Relaxed structures from a DFT study of an O vacancy near the interface of Si4O5N2 on Si(001)

They can include metastable forms and reference structures, such as a clean host or a free molecule. Learned potentials proposed many of the starting structures, and made any amorphous part.

A reaction's end (H8N22O53Si154), relaxed in r2SCAN:
237
Lattice="11.5491 0 0 0 11.5491 0 -0.5436 -0.5228 28.8671" pbc="T T T"
O 10.91 7.295 0.146
O 0.401 11.348 0.301
O 3.308 11.323 0.329
Si 10.306 11.408 0.504
Si 9.3 3.838 0.561
O 5.149 6.025 0.589
Si 4.951 11.255 0.626
Si 2.195 3.559 0.66
Si 4.571 7.536 0.651
Si 5.193 3.282 0.825
Si 9.472 7.445 0.998
Si 2.274 7.585 1.019
Si 1.85 11.35 1.123
Si 9.569 1.785 1.808
O 5.56 8.071 1.833
Si 5.477 5.236 2.032
Si 1.8 5.524 2.028
Si 9.563 9.572 1.964
Si 5.493 1.458 2.134
Si 1.844 1.825 2.234
Si 9.392 5.511 2.222
Si 5.545 9.662 2.282
Si 1.826 9.421 2.381
Si 7.593 1.717 3.26
Si 11.361 1.855 3.411
Si 7.401 5.599 3.409
Si 11.412 5.555 3.43
Si 7.626 9.647 3.388
Si 3.66 5.558 3.506
Si 11.349 9.45 3.517
Si 3.705 1.721 3.63
Si 3.7 9.563 3.737
Si 7.509 3.646 4.73
Si 7.511 7.603 4.7
Si 7.595 -0.07 4.815
Si 11.37 7.494 4.815
Si 11.376 11.444 4.783
Si 3.712 3.683 4.915
Si 11.391 3.698 4.86
Si 3.711 7.511 4.873
Si 3.655 11.444 5.05
Si 9.42 7.528 6.134
Si 9.491 -0.11 6.189
Si 1.761 3.677 6.239
Si 5.658 3.667 6.213
Si 9.427 3.696 6.161
Si 1.751 7.531 6.189
Si 5.655 7.551 6.181
Si 5.672 11.422 6.218
Si 1.683 11.431 6.254
Si 5.665 5.622 7.549
Si 9.435 5.625 7.537
Si 1.73 9.473 7.539
Si 5.636 9.477 7.547
Si 9.462 9.475 7.504
Si 1.745 1.775 7.617
Si 5.644 1.762 7.591
Si 9.472 1.788 7.568
Si 1.763 5.624 7.579
Si 3.704 1.748 8.927
Si 7.556 1.754 8.94
Si 3.718 5.629 8.916
Si 7.551 5.627 8.945
Si 11.37 5.628 8.923
Si 3.674 9.494 8.874
Si 7.558 9.487 8.903
Si 11.374 9.482 8.9
Si -0.167 1.775 8.957
Si -0.155 -0.166 10.311
Si 3.695 -0.173 10.294
Si 7.548 -0.165 10.315
Si -0.156 3.692 10.29
Si 3.71 3.675 10.265
Si 7.543 3.677 10.269
Si -0.155 7.585 10.268
Si 3.686 7.593 10.255
Si 7.554 7.582 10.271
Si 9.455 3.638 11.612
Si 1.79 3.655 11.632
Si 5.629 3.685 11.631
Si 1.768 7.559 11.648
Si 9.481 7.606 11.623
Si 5.614 7.661 11.607
Si 1.788 -0.179 11.68
Si 5.607 -0.163 11.678
Si 9.475 -0.161 11.682
Si 9.502 5.611 12.829
Si 5.585 5.699 12.845
Si 1.769 1.747 13.048
Si 5.607 1.765 13.028
Si 1.779 5.587 12.954
Si 9.46 1.756 13.053
Si 1.823 9.458 13.078
Si 5.655 9.512 13.124
Si 9.466 9.489 13.077
Si 7.558 5.778 14.059
Si -0.197 5.435 14.234
Si 3.732 5.681 14.281
Si -0.164 1.688 14.424
Si 7.519 1.744 14.414
Si 3.7 1.805 14.419
Si -0.135 9.412 14.397
Si 3.739 9.462 14.519
Si 7.593 9.598 14.547
Si 7.396 3.885 15.337
Si -0.102 7.353 15.52
Si 7.617 7.519 15.645
Si 3.66 3.811 15.7
Si -0.195 -0.25 15.81
Si 3.742 -0.099 15.81
Si -0.237 3.599 15.798
Si 3.782 7.473 15.85
Si 7.619 -0.022 16.071
Si 9.134 3.867 16.822
Si 5.646 4.446 16.8
Si 5.815 6.795 16.941
Si 1.731 6.882 16.883
Si 9.584 7.04 16.875
Si 1.744 0.17 17.004
H 1.718 1.667 16.999
Si 1.755 4.359 17.001
Si 5.568 -0.036 17.324
Si 9.659 -0.077 17.485
N 9.506 5.39 17.544
O 8.314 2.767 17.816
O 1.393 7.883 18.151
O 5.334 10.117 18.22
N 5.63 1.354 18.438
H 11.044 3.312 18.433
O 6.041 3.957 18.354
O 2.069 3.643 18.456
O 6.294 6.957 18.506
N 9.881 7.625 18.495
O 9.449 10.19 18.458
O 10.191 1.059 18.565
Si 6.897 2.601 18.624
H 10.843 3.638 19.072
Si 9.89 6.006 19.113
Si 1.811 -0.045 19.338
Si 9.395 8.923 19.461
N 3.526 -0.093 19.619
Si 1.754 8.396 19.635
O 3.37 8.68 19.575
Si 4.393 9.945 19.561
Si 4.498 1.341 19.792
N 1 1.487 19.921
Si 7.156 7.027 19.881
Si 1.868 3.043 19.956
N 7.796 8.641 20.018
N 1.131 10.004 20.014
Si 10.826 1.306 20.058
O 7.376 2.313 20.133
N 8.509 5.904 20.139
N 3.419 2.546 20.573
O 1.227 7.126 20.582
O 1.121 4.337 20.729
Si 0.222 5.763 20.652
O 7.511 -0.311 20.806
O 10.345 9.039 20.82
O 5.387 9.685 20.811
O 10.087 2.474 20.921
H 6.154 6.786 20.922
O 10.591 -0.002 20.967
Si 6.993 9.723 21.063
Si 7 1.173 21.248
Si -0.109 10.196 21.199
N 5.315 1.176 21.346
Si 8.96 5.62 21.764
N 10.69 5.857 22.027
H 2.838 0.542 22.093
Si 3.822 1.627 22.075
Si 9.199 2.647 22.292
O 8.568 4.132 22.264
O 7.942 1.626 22.482
O 8.04 6.662 22.587
O 7.297 9.258 22.599
O 0.581 10.357 22.666
Si 7.196 7.813 23.328
O 5.607 7.437 23.372
O 3.913 2.055 23.648
O 10.135 2.429 23.578
H 1.495 5.118 23.641
Si 10.941 6.168 23.709
O 10.754 7.765 24.024
Si 1.012 10.879 24.166
H 7.058 4.384 24.333
N 0.838 5.478 24.319
O 2.515 -0.076 24.388
O 3.2 8.081 24.35
O 9.647 5.541 24.48
O 0.043 0.538 24.61
Si 4.685 7.515 24.699
Si 3.572 1.046 24.922
Si 10.483 1.655 24.946
N 7.81 7.75 24.928
N 0.862 9.471 25.125
N 7.096 4.951 25.169
Si 8.367 6.088 25.32
Si 10.882 8.749 25.315
O 4.916 0.29 25.419
O 4.586 6.026 25.376
O 9.772 9.913 25.425
O 9.209 0.919 25.624
Si 2.178 8.497 25.564
N 5.357 8.627 25.826
O 11.02 2.765 25.977
Si 1.339 5.554 25.972
Si 7.04 8.835 26.043
N 7.262 10.555 26.028
O 3.021 1.951 26.144
Si 5.721 5.145 26.168
Si 8.892 11.01 26.249
O 1.827 7.072 26.258
O 2.469 4.474 26.399
Si 5.927 -0.07 26.654
O 10.869 7.891 26.68
O 2.941 9.396 26.66
N 5.089 3.672 26.794
N 8.848 6.154 26.947
Si 3.394 3.29 27.017
N -0.015 5.248 26.991
Si 4.436 9.115 27.177
O 6.494 1.304 27.305
Si -0.398 3.607 27.34
O 6.276 6.038 27.418
Si 10.441 6.503 27.41
O 7.436 8.383 27.561
O 9.223 10.989 27.841
Si 6.074 2.757 27.929
N 5.091 10.551 27.879
Si 7.61 6.796 27.953
O 0.716 2.838 28.211
O 4.361 7.901 28.224
O 9.874 3.582 28.297
O 7.421 3.455 28.489
H 1.2 7.305 28.535
N 3.186 2.989 28.733

A reaction's end (H8N22O53Si154), relaxed in r2SCAN:
237
Lattice="11.5491 0 0 0 11.5491 0 -0.5436 -0.5228 28.8671" pbc="T T T"
O 10.91 7.306 0.156
O 3.312 11.328 0.341
O 0.405 11.352 0.305
Si 10.311 11.42 0.506
Si 9.3 3.846 0.561
O 5.145 6.032 0.592
Si 4.955 11.267 0.639
Si 2.187 3.565 0.664
Si 4.57 7.545 0.658
Si 5.183 3.287 0.831
Si 9.475 7.456 1.012
Si 2.274 7.589 1.027
Si 1.852 11.354 1.13
Si 9.574 1.794 1.812
O 5.568 8.077 1.833
Si 5.477 5.241 2.033
Si 1.804 5.527 2.035
Si 9.57 9.583 1.971
Si 5.497 1.467 2.143
Si 1.847 1.83 2.239
Si 9.401 5.516 2.224
Si 5.553 9.666 2.287
Si 1.831 9.425 2.388
Si 7.6 1.72 3.264
Si 11.366 1.857 3.416
Si 7.407 5.598 3.408
Si 11.42 5.556 3.435
Si 7.633 9.649 3.394
Si 3.666 5.56 3.511
Si 11.356 9.453 3.523
Si 3.709 1.724 3.636
Si 3.708 9.565 3.741
Si 7.519 3.647 4.734
Si 7.522 7.601 4.701
Si 7.605 -0.069 4.819
Si 11.38 7.495 4.817
Si 11.387 11.446 4.787
Si 3.721 3.684 4.919
Si 11.402 3.699 4.865
Si 3.721 7.512 4.876
Si 3.664 11.445 5.054
Si 9.432 7.524 6.133
Si 9.503 -0.112 6.191
Si 1.772 3.676 6.243
Si 5.669 3.665 6.217
Si 9.439 3.695 6.162
Si 1.762 7.529 6.192
Si 5.666 7.548 6.183
Si 5.682 11.421 6.222
Si 1.694 11.429 6.259
Si 9.451 5.622 7.538
Si 1.745 9.469 7.541
Si 5.651 9.474 7.549
Si 9.48 9.47 7.502
Si 1.76 1.773 7.62
Si 5.657 1.759 7.595
Si 9.489 1.786 7.566
Si 1.777 5.621 7.583
Si 5.679 5.619 7.551
Si 3.718 1.742 8.932
Si 7.575 1.749 8.935
Si -0.164 5.622 8.927
Si 3.733 5.623 8.919
Si 7.568 5.621 8.943
Si -0.158 9.476 8.901
Si 3.689 9.486 8.877
Si 7.578 9.48 8.897
Si -0.151 1.769 8.959
Si -0.135 -0.173 10.311
Si 3.713 -0.182 10.299
Si 7.579 -0.173 10.305
Si -0.138 3.685 10.294
Si 3.728 3.669 10.268
Si 7.566 3.67 10.264
Si -0.135 7.579 10.27
Si 3.704 7.584 10.26
Si 7.577 7.576 10.267
Si 1.808 3.647 11.636
Si 9.473 3.63 11.614
Si 5.655 3.674 11.625
Si 9.502 7.598 11.624
Si 5.64 7.65 11.603
Si 1.804 -0.189 11.687
Si 5.641 -0.175 11.661
Si 9.498 -0.171 11.684
Si 1.786 7.546 11.654
Si 9.525 5.603 12.829
Si 5.619 5.686 12.838
Si 5.643 1.744 13.01
Si 1.797 5.575 12.964
Si 1.789 1.739 13.053
Si 9.483 1.746 13.054
Si 1.838 9.444 13.083
Si 5.692 9.507 13.109
Si 9.489 9.479 13.08
Si 7.588 5.767 14.064
Si -0.184 5.419 14.244
Si 3.768 5.658 14.267
Si -0.147 1.687 14.432
Si 7.541 1.722 14.413
Si 3.742 1.774 14.395
Si -0.121 9.389 14.411
Si 3.777 9.463 14.491
Si 7.618 9.585 14.552
Si 7.454 3.864 15.331
Si -0.075 7.327 15.543
Si 3.755 3.768 15.669
Si 7.663 7.506 15.655
Si -0.182 -0.259 15.807
Si 3.767 -0.116 15.802
Si -0.191 3.592 15.823
Si 3.865 7.479 15.8
Si 7.631 -0.039 16.081
Si 5.706 4.44 16.785
Si 1.84 6.891 16.812
Si 9.158 3.838 16.851
Si 1.867 4.324 16.939
Si 5.853 6.787 16.939
Si 9.609 7.005 16.914
Si 1.763 0.164 16.984
H 1.747 1.66 16.973
Si 5.572 -0.054 17.337
Si 9.675 -0.083 17.485
N 9.436 5.364 17.599
O 8.316 2.732 17.817
H 0.515 5.538 17.912
O 1.484 7.861 18.107
O 5.315 10.106 18.238
O 6.057 3.949 18.347
N 5.629 1.342 18.446
O 2.116 3.644 18.428
O 6.26 6.964 18.521
N 9.882 7.594 18.539
O 9.483 10.179 18.461
O 10.197 1.077 18.55
Si 6.897 2.587 18.626
H 0.203 5.299 18.566
Si 9.796 5.981 19.174
Si 1.805 -0.045 19.316
Si 9.393 8.92 19.474
N 3.514 -0.093 19.631
Si 1.74 8.38 19.612
O 3.357 8.677 19.633
Si 4.378 9.942 19.585
Si 4.49 1.341 19.797
N 0.997 1.503 19.884
Si 1.868 3.054 19.927
Si 7.103 7.056 19.906
Si 10.828 1.324 20.043
N 7.784 8.656 20.017
N 1.105 9.999 19.978
O 7.367 2.321 20.141
N 8.418 5.91 20.187
O 1.152 7.114 20.536
N 3.413 2.555 20.57
O 1.073 4.329 20.688
Si 0.149 5.748 20.67
O 7.505 -0.301 20.805
O 10.326 9.059 20.841
O 5.382 9.699 20.831
O 10.085 2.505 20.887
H 6.092 6.873 20.949
O 10.602 0.021 20.963
Si 6.989 9.735 21.071
Si -0.11 10.208 21.189
Si 6.993 1.18 21.254
N 5.307 1.183 21.353
Si 8.919 5.623 21.798
H 2.821 0.562 22.095
Si 3.811 1.641 22.076
N 10.654 5.86 22.062
Si 9.206 2.65 22.275
O 8.553 4.125 22.281
O 7.956 1.621 22.476
O 8.008 6.656 22.635
O 7.302 9.267 22.605
O 0.595 10.367 22.651
O 5.591 7.467 23.39
Si 7.182 7.833 23.352
O 3.906 2.068 23.65
O 10.153 2.429 23.555
H 1.506 5.199 23.647
Si 10.92 6.18 23.735
O 10.728 7.779 24.036
Si 1.014 10.885 24.158
N 0.826 5.498 24.334
O 2.515 -0.068 24.39
H 7.054 4.391 24.36
O 3.189 8.097 24.365
O 9.635 5.549 24.514
O 0.041 0.541 24.603
Si 4.674 7.537 24.718
Si 3.567 1.059 24.924
Si 10.488 1.665 24.934
N 7.796 7.77 24.951
N 0.853 9.48 25.122
N 7.085 4.969 25.188
Si 8.353 6.107 25.341
Si 10.872 8.764 25.323
O 4.912 0.307 25.426
O 4.577 6.047 25.394
O 9.764 9.928 25.434
O 9.209 0.936 25.616
Si 2.167 8.511 25.578
N 5.347 8.65 25.842
O 11.028 2.776 25.964
Si 1.331 5.569 25.985
N 7.258 10.574 26.041
O 3.014 1.966 26.144
Si 7.03 8.855 26.066
Si 5.711 5.164 26.186
O 1.823 7.085 26.275
Si 8.889 11.031 26.253
O 2.461 4.488 26.412
Si 5.922 -0.052 26.663
O 10.864 7.904 26.689
O 2.927 9.415 26.672
N 5.081 3.688 26.806
Si 3.387 3.301 27.024
N -0.027 5.258 26.996
N 8.837 6.175 26.966
Si 4.422 9.137 27.189
O 6.493 1.323 27.309
Si -0.407 3.613 27.334
O 6.268 6.059 27.435
Si 10.434 6.517 27.42
O 7.423 8.404 27.584
O 9.227 11.014 27.844
Si 6.066 2.771 27.939
N 5.085 10.571 27.888
Si 7.601 6.816 27.974
O 0.702 2.85 28.218
O 4.349 7.921 28.235
O 9.852 3.574 28.272
O 7.405 3.473 28.513
H 1.201 7.307 28.544
N 3.177 2.992 28.738

A reaction's end (H8N22O53Si154), relaxed in r2SCAN:
237
Lattice="11.5491 0 0 0 11.5491 0 -0.5436 -0.5228 28.8671" pbc="T T T"
O 10.924 7.282 0.137
O 3.316 11.326 0.331
O 0.409 11.351 0.307
Si 10.314 11.415 0.503
Si 9.305 3.844 0.556
O 5.173 6.031 0.597
Si 4.958 11.257 0.632
Si 2.203 3.57 0.657
Si 4.588 7.538 0.661
Si 5.193 3.293 0.815
Si 9.485 7.44 0.987
Si 2.284 7.59 1.008
Si 1.858 11.354 1.127
Si 9.569 1.79 1.807
O 5.551 8.071 1.864
Si 5.483 5.235 2.039
Si 1.803 5.532 2.027
Si 9.565 9.571 1.956
Si 5.489 1.468 2.132
Si 1.849 1.833 2.235
Si 9.393 5.513 2.221
Si 5.542 9.667 2.297
Si 1.829 9.422 2.38
Si 7.59 1.722 3.262
Si 11.361 1.859 3.411
Si 7.404 5.6 3.417
Si 11.411 5.557 3.43
Si 7.629 9.648 3.391
Si 3.66 5.561 3.51
Si 11.348 9.451 3.515
Si 3.705 1.726 3.636
Si 3.695 9.568 3.748
Si 7.504 3.647 4.739
Si 7.506 7.605 4.707
Si 7.589 -0.067 4.819
Si 11.36 7.495 4.817
Si 11.368 11.447 4.785
Si 3.705 3.687 4.922
Si 11.383 3.7 4.863
Si 3.705 7.512 4.88
Si 3.646 11.45 5.06
Si 9.412 7.529 6.142
Si 9.481 -0.107 6.197
Si 1.75 3.68 6.243
Si 5.65 3.669 6.224
Si 9.42 3.697 6.17
Si 1.74 7.528 6.192
Si 5.647 7.552 6.19
Si 5.664 11.425 6.228
Si 1.67 -0.114 6.261
Si 9.422 5.626 7.549
Si 1.709 9.47 7.539
Si 9.446 9.476 7.515
Si 1.726 1.78 7.625
Si 5.631 1.764 7.607
Si 9.457 1.79 7.58
Si 1.748 5.624 7.587
Si 5.653 5.623 7.561
Si 5.622 9.478 7.558
Si 3.682 1.75 8.937
Si 3.702 5.626 8.926
Si 11.356 5.628 8.935
Si 3.649 9.487 8.874
Si 7.541 9.485 8.919
Si 11.359 9.481 8.91
Si 7.541 1.758 8.96
Si 11.365 1.777 8.972
Si 7.537 5.627 8.961
Si -0.175 -0.167 10.321
Si 3.654 -0.181 10.291
Si 7.525 -0.167 10.333
Si -0.176 3.695 10.308
Si 3.691 3.676 10.281
Si 7.526 3.683 10.296
Si -0.174 7.584 10.283
Si 3.662 7.59 10.262
Si 7.534 7.579 10.294
Si 9.441 3.651 11.642
Si 9.465 7.605 11.645
Si 5.582 7.652 11.621
Si 1.759 -0.181 11.701
Si 5.558 -0.179 11.666
Si 9.459 -0.165 11.697
Si 1.769 3.657 11.65
Si 5.605 3.683 11.656
Si 1.749 7.555 11.664
Si 9.483 5.622 12.874
Si 5.546 5.699 12.879
Si 5.557 1.735 13.021
Si 1.752 5.587 12.978
Si 1.746 1.75 13.069
Si 9.444 1.754 13.065
Si 1.796 9.45 13.098
Si 5.613 9.511 13.126
Si 9.45 9.486 13.1
Si 7.524 5.787 14.086
Si -0.209 5.455 14.285
Si 3.686 5.673 14.326
Si 7.475 1.679 14.379
Si 3.672 1.811 14.449
Si -0.154 9.4 14.434
Si -0.184 1.702 14.451
Si 3.707 9.459 14.542
Si 7.551 9.606 14.535
Si 7.285 3.819 15.244
Si -0.12 7.358 15.612
Si 7.554 7.558 15.66
Si -0.173 -0.243 15.821
Si 3.738 -0.099 15.831
Si -0.268 3.609 15.842
Si 3.609 3.807 15.768
Si 3.72 7.474 15.887
Si 7.636 -0.049 16.082
Si 9.025 3.787 16.686
Si 5.63 4.458 16.802
Si 9.499 7.02 16.869
Si 1.754 0.175 17.046
Si 5.756 6.821 16.967
Si 1.7 6.878 17.004
H 1.732 1.674 17.054
Si 1.696 4.368 17.089
Si 5.591 -0.025 17.316
N 9.117 5.363 17.352
Si 9.708 -0.159 17.505
O 8.3 2.7 17.753
O 5.394 10.133 18.221
O 6.072 3.967 18.341
N 5.65 1.362 18.435
O 1.431 7.786 18.355
O 9.623 10.021 18.395
O 6.152 7.042 18.549
O 10.204 0.998 18.589
Si 6.908 2.598 18.605
O 1.937 3.709 18.581
N 9.789 7.381 18.569
Si 9.39 5.73 18.982
Si 1.857 -0.048 19.384
H 0.224 5.864 19.417
H 10.209 4.637 19.539
Si 9.45 8.796 19.462
N 3.576 -0.081 19.623
O 3.486 8.698 19.594
Si 4.473 9.981 19.572
Si 4.541 1.348 19.8
Si 1.893 8.396 19.78
Si 6.999 7.141 19.932
N 1.031 1.478 19.976
N 7.825 8.676 20.019
Si 10.857 1.264 20.072
O 7.412 2.353 20.114
Si 1.899 3.043 20.065
N 1.227 9.999 20.087
N 8.192 5.881 20.164
N 3.471 2.536 20.589
O 7.606 -0.254 20.798
Si 0.574 5.818 20.826
O 10.429 8.964 20.793
O 5.467 9.773 20.828
O 10.135 2.447 20.914
O 1.52 7.217 20.899
O 10.613 -0.059 20.96
O 1.306 4.306 21.009
H 5.996 7.066 20.993
Si 7.074 9.79 21.071
Si 7.059 1.219 21.24
Si -0.069 10.156 21.21
N 5.378 1.188 21.346
Si 8.959 5.662 21.696
N 10.729 5.927 21.924
H 2.921 0.519 22.1
Si 3.888 1.621 22.086
O 8.659 4.169 22.229
Si 9.259 2.676 22.279
O 7.982 1.684 22.482
O 8.107 6.731 22.565
O 7.369 9.317 22.608
O 0.58 10.342 22.692
Si 7.249 7.864 23.321
O 5.658 7.49 23.37
O 10.187 2.455 23.572
Si 10.948 6.2 23.641
O 3.957 2.054 23.658
H 1.173 4.685 23.704
O 10.814 7.781 24.022
N 0.842 5.475 24.245
Si 1.032 10.886 24.175
H 7.071 4.405 24.304
O 3.241 8.122 24.339
O 2.537 -0.071 24.383
O 9.651 5.573 24.414
O 0.071 0.554 24.613
Si 4.72 7.543 24.687
Si 3.599 1.041 24.924
Si 10.507 1.667 24.941
N 7.848 7.774 24.924
N 7.114 4.968 25.142
N 0.889 9.491 25.148
Si 8.391 6.102 25.293
Si 10.912 8.761 25.321
O 4.935 0.275 25.422
O 4.611 6.048 25.353
O 9.799 9.925 25.423
Si 2.204 8.502 25.549
O 9.227 0.93 25.606
N 5.389 8.635 25.835
Si 1.335 5.54 25.909
O 11.039 2.777 25.974
Si 7.071 8.844 26.047
N 7.286 10.565 26.035
O 3.044 1.943 26.147
Si 5.739 5.158 26.146
O 1.807 7.061 26.178
Si 8.916 11.023 26.244
O 2.466 4.456 26.336
Si 5.945 -0.07 26.662
O 10.88 7.901 26.684
O 2.961 9.356 26.683
N 5.098 3.688 26.779
N 8.872 6.15 26.921
Si 3.402 3.301 26.997
N 0.008 5.249 26.978
Si 4.465 9.107 27.187
O 6.498 1.314 27.303
Si -0.388 3.616 27.341
O 6.299 6.041 27.4
Si 10.463 6.502 27.398
O 7.471 8.382 27.559
O 9.246 11.013 27.835
Si 6.078 2.77 27.92
Si 7.636 6.79 27.935
N 5.107 10.551 27.888
O 0.716 2.838 28.216
O 4.412 7.899 28.241
O 9.879 3.595 28.291
O 7.426 3.464 28.484
H 1.221 7.305 28.518
N 3.189 3.015 28.718

A reaction's end (H8N22O53Si154), relaxed in HSE06:
237
Lattice="11.5491 0 0 0 11.5491 0 -0.5436 -0.5228 28.8671" pbc="T T T"
O 10.911 7.284 0.142
O 0.396 11.349 0.327
O 3.303 11.317 0.348
Si 10.304 11.408 0.525
Si 9.302 3.826 0.567
O 5.151 6.032 0.611
Si 4.944 11.252 0.634
Si 2.196 3.566 0.669
Si 4.573 7.54 0.676
Si 5.178 3.291 0.83
Si 9.477 7.442 0.993
Si 2.276 7.581 1.045
Si 1.847 11.35 1.139
Si 9.573 1.783 1.827
O 5.559 8.075 1.856
Si 5.473 5.238 2.047
Si 9.567 9.566 1.975
Si 5.486 1.462 2.137
Si 1.807 5.521 2.051
Si 1.849 1.829 2.244
Si 9.395 5.509 2.221
Si 5.542 9.665 2.297
Si 1.825 9.422 2.398
Si 7.59 1.717 3.265
Si 11.365 1.857 3.422
Si 7.405 5.596 3.416
Si 11.412 5.553 3.439
Si 7.628 9.646 3.396
Si 3.661 5.561 3.525
Si 11.348 9.449 3.531
Si 3.708 1.723 3.64
Si 3.7 9.566 3.75
Si 7.51 3.643 4.737
Si 7.513 7.602 4.705
Si 7.596 -0.07 4.82
Si 11.37 7.491 4.824
Si 11.378 11.446 4.791
Si 3.715 3.683 4.926
Si 11.392 3.698 4.871
Si 3.712 7.514 4.884
Si 3.655 11.447 5.061
Si 9.42 7.527 6.139
Si 9.491 -0.108 6.193
Si 1.763 3.679 6.245
Si 5.662 3.667 6.221
Si 9.427 3.695 6.167
Si 1.752 7.531 6.197
Si 5.658 7.551 6.187
Si 5.675 11.423 6.224
Si 1.682 11.432 6.261
Si 9.435 5.625 7.541
Si 1.731 9.474 7.543
Si 9.463 9.476 7.506
Si 1.746 1.776 7.621
Si 5.646 1.762 7.596
Si 9.473 1.789 7.572
Si 1.764 5.625 7.584
Si 5.667 5.623 7.553
Si 5.638 9.478 7.551
Si 3.705 1.748 8.929
Si 7.558 1.754 8.943
Si 3.72 5.63 8.919
Si 7.552 5.628 8.948
Si 11.371 5.63 8.925
Si 3.675 9.495 8.875
Si 7.561 9.489 8.905
Si 11.375 9.485 8.901
Si -0.166 1.775 8.96
Si -0.153 -0.165 10.312
Si 3.697 -0.172 10.296
Si 7.551 -0.165 10.317
Si -0.154 3.693 10.29
Si 3.712 3.676 10.264
Si 7.545 3.678 10.268
Si -0.154 7.587 10.267
Si 3.687 7.594 10.255
Si 7.557 7.584 10.272
Si 9.457 3.639 11.609
Si 1.792 3.658 11.629
Si 5.631 3.684 11.627
Si 1.768 7.561 11.646
Si 9.484 7.609 11.622
Si 5.615 7.663 11.604
Si 1.789 -0.177 11.68
Si 5.61 -0.162 11.678
Si 9.477 -0.16 11.682
Si 9.506 5.612 12.823
Si 5.588 5.698 12.836
Si 1.771 1.75 13.044
Si 5.611 1.766 13.024
Si 9.463 1.759 13.049
Si 1.781 5.59 12.95
Si 1.825 9.459 13.076
Si 5.658 9.512 13.121
Si 9.468 9.491 13.075
Si 7.56 5.779 14.046
Si -0.195 5.439 14.229
Si 3.737 5.68 14.271
Si -0.162 1.694 14.419
Si 7.522 1.745 14.409
Si 3.702 1.806 14.411
Si -0.134 9.414 14.393
Si 3.741 9.46 14.513
Si 7.594 9.6 14.544
Si 7.404 3.89 15.327
Si -0.099 7.355 15.517
Si 7.623 7.513 15.631
Si 3.663 3.812 15.689
Si -0.195 -0.243 15.801
Si 3.74 -0.098 15.8
Si -0.235 3.606 15.792
Si 3.792 7.468 15.837
Si 7.617 -0.019 16.064
Si 9.136 3.873 16.819
Si 5.65 4.447 16.784
Si 5.825 6.792 16.931
Si 1.742 6.879 16.867
Si 9.586 7.034 16.868
Si 1.743 0.187 16.99
H 1.715 1.685 16.965
Si 1.759 4.361 16.988
Si 5.561 -0.028 17.317
Si 9.659 -0.072 17.476
N 9.515 5.391 17.546
O 8.305 2.767 17.794
O 1.418 7.868 18.144
O 5.327 10.129 18.211
O 6.037 3.953 18.335
N 5.622 1.36 18.425
H 11.04 3.334 18.434
O 2.065 3.655 18.448
O 9.452 10.19 18.438
O 6.314 6.96 18.491
N 9.874 7.629 18.483
O 10.189 1.058 18.56
Si 6.892 2.6 18.607
H 10.829 3.635 19.085
Si 9.891 6.017 19.111
Si 1.814 -0.036 19.324
Si 9.398 8.931 19.448
N 3.526 -0.084 19.608
Si 1.765 8.396 19.624
O 3.376 8.69 19.573
Si 4.393 9.957 19.554
Si 4.494 1.35 19.78
N 1.002 1.494 19.905
Si 1.865 3.052 19.944
Si 7.165 7.04 19.871
Si 10.831 1.305 20.049
N 7.801 8.654 20.011
N 1.141 10.007 19.995
O 7.377 2.307 20.111
N 8.516 5.92 20.139
N 3.414 2.549 20.563
Si 0.223 5.774 20.649
O 1.23 7.132 20.572
O 1.117 4.345 20.716
O 7.507 -0.307 20.82
O 10.357 9.046 20.797
O 5.389 9.696 20.798
O 10.094 2.459 20.928
H 6.156 6.803 20.907
O 10.61 -0.006 20.952
Si 6.991 9.727 21.059
Si 6.995 1.182 21.236
Si -0.094 10.195 21.183
N 5.313 1.191 21.328
Si 8.964 5.63 21.761
N 10.693 5.876 22.024
H 2.842 0.539 22.08
Si 3.82 1.629 22.061
O 8.589 4.136 22.249
Si 9.2 2.646 22.291
O 7.929 1.645 22.469
O 8.027 6.657 22.585
O 7.284 9.248 22.591
O 0.591 10.351 22.653
Si 7.184 7.809 23.324
O 5.596 7.437 23.375
O 3.917 2.048 23.636
O 10.114 2.418 23.59
H 1.47 5.096 23.638
Si 10.936 6.175 23.709
O 10.752 7.766 24.04
Si 1.011 10.875 24.155
H 7.06 4.378 24.344
N 0.828 5.475 24.317
O 2.504 -0.063 24.38
O 3.201 8.072 24.359
O 9.635 5.549 24.466
O 0.028 0.522 24.594
Si 4.685 7.511 24.708
Si 3.573 1.047 24.913
N 7.795 7.751 24.924
Si 10.477 1.64 24.951
N 0.865 9.469 25.12
N 7.098 4.952 25.173
Si 8.363 6.095 25.313
Si 10.887 8.747 25.329
O 4.905 0.277 25.419
O 4.597 6.025 25.385
O 9.768 9.897 25.462
O 9.212 0.902 25.64
Si 2.175 8.486 25.567
N 5.351 8.623 25.837
O 11.026 2.74 25.986
Si 1.331 5.544 25.967
Si 7.032 8.833 26.047
N 7.256 10.552 26.044
O 3.035 1.959 26.134
Si 5.729 5.145 26.177
O 1.818 7.06 26.252
Si 8.888 11 26.274
O 2.464 4.468 26.393
Si 5.912 -0.078 26.658
O 10.888 7.883 26.688
O 2.934 9.373 26.67
N 5.091 3.678 26.805
N 8.853 6.165 26.936
Si 3.396 3.294 27.016
N -0.022 5.235 26.985
Si 4.429 9.107 27.189
O 6.464 1.3 27.309
Si -0.407 3.595 27.342
O 6.289 6.03 27.427
Si 10.445 6.497 27.407
O 7.434 8.379 27.559
Si 6.062 2.752 27.939
Si 7.62 6.797 27.948
N 5.078 10.546 27.886
O 9.214 10.988 27.866
O 0.7 2.849 28.237
O 9.855 3.568 28.284
O 4.36 7.907 28.251
O 7.411 3.425 28.517
H 1.209 7.284 28.557
N 3.179 2.997 28.731
